Computed properties of Ga5SbAs2Se3 (Pmm2)

Ga5SbAs2Se3 was modelled from Ga5As3Se3 (Pmm2; itself a constructed crystal) by replacing 33.3% of the As by Sb in an ordered pattern.

HSE06: hybrid DFT (our DFT code), gave the structure
r2SCAN: meta-GGA DFT (our DFT code), relaxed for itself
PET-OMAD-S: machine-learned potential, relaxed for itself

Computing times, on virtual CPUs of a shared AMD EPYC server
Method | k-points | One run
HSE06 (our DFT code) | 5×2×3 | 69 s on 2 CPUs
r2SCAN (our DFT code) | 6×2×4 | 63 s on 1 CPU
r2SCAN+rVV10 (VASP) | 6×2×4 | not given
mTASK (VASP) | 6×2×4 | not given
HISS (our DFT code) | 5×2×3 | 1.7 min on 2 CPUs
PET-OMAD-S | n/a | under 1 s on 1 CPU
One run is the wall time to compute the 11-atom cell from scratch, at fixed geometry with those k-points, plus any analysis of its bands, orbitals and charges, which differs between methods. Semilocal runs correct the energies, forces and stresses of HSE06 (our DFT code) and HISS (our DFT code) for a coarse k-mesh, and a single run's time leaves them out.

Spin-orbit coupling is left out of the properties listed below, though the crystal holds Sb. The HSE06 k-mesh is coarse, which can put its gap about 0.05 eV off.

The crystal is orthorhombic (Pmm2). Its primitive cell in fractional coordinates:
a, b, c = 4.027, 11.975, 5.8 Å; α, β, γ = 90°, 90°, 90°
Ga 0 0 0.9738
Ga 0 0.3419 0.0153
Ga 0 0.6581 0.0153
Ga 0.5 0.1802 0.5114
Ga 0.5 0.8198 0.5114
Sb 0.5 0 0.2539
As 0 0.1773 0.7561
As 0 0.8227 0.7561
Se 0 0.5 0.7742
Se 0.5 0.3473 0.2722
Se 0.5 0.6527 0.2722

Band gap (eV): HSE06 gives 0.98, r2SCAN gives 0.65
Formation energy (eV/atom): HSE06 gives −0.508, r2SCAN gives −0.501, PET-OMAD-S gives −0.368
Volume per atom (Å³): HSE06 gives 25.43, r2SCAN gives 25.22, PET-OMAD-S gives 24.86
Bulk modulus (GPa): HSE06 gives 46, r2SCAN gives 48, PET-OMAD-S gives 41

In HSE06 the gap is direct. LDA in the program GPAW disagrees on the band gap, giving 0.07 eV. PBEsol in our DFT code disagrees on the band gap, giving 0.19 eV.

At 0 K, PBEsol in our DFT code finds no imaginary vibration at the zone centre. Its HSE06 energy of mixing from Ga5As3Se3 and Ga5Sb3Se3 in the Pmm2 structure is +10 meV/atom.